Relaxed structures from a DFT study of these cases:
- the sublimation Ta2I10(s) → Ta2I10(g); molecular crystal, 1 formula unit per primitive cell, hypothetical packing copied from the Nb analogue
- the sublimation 1/2 Ta2I10(s) → TaI5(g); molecular crystal, 1 formula unit per primitive cell, hypothetical packing copied from the Nb analogue
- gaseous Ta2I10 in the saturated vapor over solid Ta2I10; molecular crystal, 1 formula unit per primitive cell, hypothetical packing copied from the Nb analogue
- gaseous TaI5 in the saturated vapor over solid Ta2I10; molecular crystal, 1 formula unit per primitive cell, hypothetical packing copied from the Nb analogue
- gaseous TaI5, the monomer of Ta2I10; 1 formula unit per primitive cell, hypothetical packing copied from the Nb analogue

They can include metastable forms, forms that only their symmetry keeps from distorting, and reference structures, such as a clean host or a free molecule. Many lattices were held, and may come from another functional.

A free molecule (10 I and 2 Ta atoms), relaxed in rev-vdW-DF2:
12
pbc="F F F"
I 0.231 0.392 3.345
I 1.108 -3.118 -0.67
I 3.237 -1.879 2.35
I -0.664 -3.361 2.793
I -1.108 3.118 0.67
I -3.237 1.879 -2.35
I -0.231 -0.392 -3.345
I 0.664 3.361 -2.793
I -1.734 -0.658 0.197
I 1.734 0.658 -0.197
Ta 0.747 -1.52 1.492
Ta -0.747 1.52 -1.492

The crystal (Ta2I10), relaxed in rev-vdW-DF2 with the lattice free:
{"group": "P-1", "cell": {"a": 7.024, "b": 7.574, "c": 10.364, "alpha": 108.86, "beta": 91.24, "gamma": 116.09}, "sites": [["I", "2i", 0.0759, 0.813, 0.5585], ["I", "2i", 0.1257, 0.6064, 0.8496], ["I", "2i", 0.2468, 0.1894, 0.9544], ["I", "2i", 0.3183, 0.0055, 0.2515], ["I", "2i", 0.4582, 0.5923, 0.3362], ["Ta", "2i", 0.1038, 0.2196, 0.2222]]}
